Relaxed structures from a DFT study of these cases:
- the reaction H2 → H* + H* on wurtzite CoO(0001) with 5.7 bridging OH per nm² (a model of cobalt's native oxide)
- the reaction OH* + H2 → H* + H2O on wurtzite CoO(0001) with 5.7 bridging OH per nm² (a model of cobalt's native oxide)
- H2 adsorbed on wurtzite CoO(0001) with 5.7 bridging OH per nm² (a model of cobalt's native oxide)

They can include metastable forms and reference structures, such as a clean host or a free molecule. Learned potentials proposed many of the starting structures, and made any amorphous part.

A slab (Co48H18O56), relaxed in r2SCAN+rVV10 with the first 40 atoms held:
122
Lattice="12.7368 0 0 -6.3684 11.0304 0 0 0 25" pbc="T T F"
H 1.754 0.906 6.001
H 8.122 0.905 6.001
H 0.161 3.662 6
H 6.529 3.664 6.001
H -1.429 6.42 6.001
H 4.937 6.42 6.001
H -3.023 9.176 6.001
H 3.343 9.178 6.001
O 1.616 0.842 6.953
O 7.983 0.842 6.953
O 4.662 0.851 7.036
O 11.029 0.853 7.035
O 0.023 3.598 6.952
O 3.07 3.609 7.035
O 6.391 3.6 6.953
O 9.437 3.61 7.036
O -1.568 6.356 6.953
O 1.477 6.366 7.036
O 4.799 6.357 6.953
O 7.845 6.368 7.035
O -3.161 9.113 6.953
O -0.115 9.124 7.035
O 3.206 9.114 6.953
O 6.253 9.126 7.036
Co -0.131 1.685 7.573
Co 6.238 1.686 7.574
Co -1.722 4.443 7.574
Co 4.645 4.444 7.574
Co -3.314 7.199 7.574
Co 3.053 7.201 7.574
Co -4.906 9.958 7.574
Co 1.46 9.959 7.574
Co 3.228 1.888 7.74
Co 9.595 1.89 7.74
Co 1.635 4.645 7.739
Co 8.002 4.647 7.74
Co 0.044 7.403 7.741
Co 6.411 7.405 7.74
Co -1.55 10.16 7.74
Co 4.818 10.162 7.739
O 6.361 1.769 9.513
O -0.077 1.892 9.513
O 4.766 4.525 9.514
O -1.669 4.65 9.513
O 3.174 7.281 9.514
O -3.262 7.41 9.513
O 1.585 10.04 9.513
O -4.852 10.165 9.513
O 3.255 1.786 9.703
O 9.548 1.917 9.703
O 1.659 4.542 9.703
O 7.956 4.676 9.703
O 0.071 7.299 9.704
O 6.362 7.432 9.703
O -1.522 10.057 9.703
O 4.771 10.188 9.702
Co 7.964 0.857 10.133
Co 1.526 0.983 10.132
Co 6.371 3.617 10.132
Co -0.069 3.739 10.139
Co 4.778 6.372 10.133
Co -1.659 6.498 10.131
Co 3.187 9.128 10.134
Co -3.25 9.257 10.137
Co 4.843 0.865 10.39
Co 11.133 1.004 10.393
Co 3.247 3.623 10.394
Co 9.54 3.763 10.395
Co 1.656 6.378 10.395
Co 7.948 6.522 10.394
Co 0.067 9.137 10.393
Co 6.357 9.278 10.393
O 8.051 0.655 12.035
O 1.439 1.089 12.047
O 6.46 3.413 12.035
O 4.866 6.169 12.036
O -1.752 6.612 12.046
O 3.273 8.926 12.037
O -0.161 3.848 12.054
O -3.344 9.365 12.051
O 4.914 0.766 12.387
O 11.088 1.069 12.39
O 3.318 3.525 12.392
O 9.496 3.83 12.394
O 1.725 6.281 12.394
O 7.902 6.586 12.392
O 0.136 9.042 12.391
O 6.312 9.343 12.393
Co 6.579 1.668 12.848
Co -0.035 2.064 12.837
Co 4.987 4.424 12.85
Co -1.634 4.836 12.843
Co -3.224 7.588 12.844
Co -4.814 10.345 12.847
Co 3.187 1.625 12.867
Co 9.37 1.909 12.869
Co 1.588 4.381 12.875
Co 7.781 4.669 12.866
Co -0.003 7.141 12.868
Co 3.394 7.18 12.85
Co 6.185 7.425 12.867
Co -1.593 9.898 12.87
Co 1.804 9.941 12.852
Co 4.596 10.183 12.865
O 2.542 0.349 14.239
O 0.942 3.097 14.243
O -0.655 5.866 14.24
O -2.238 8.617 14.238
O 7.949 1.979 14.26
O 6.363 4.73 14.26
O 4.767 7.485 14.26
O 3.182 10.248 14.258
H 1.534 2.596 14.816
H 7.8 2.752 14.818
H -0.071 5.374 14.828
H 6.222 5.493 14.832
H -1.656 8.119 14.822
H 4.626 8.25 14.829
H -3.244 10.885 14.825
H 3.05 11.011 14.833
H -1.46 2.596 15.342
H 10.552 2.434 15.433
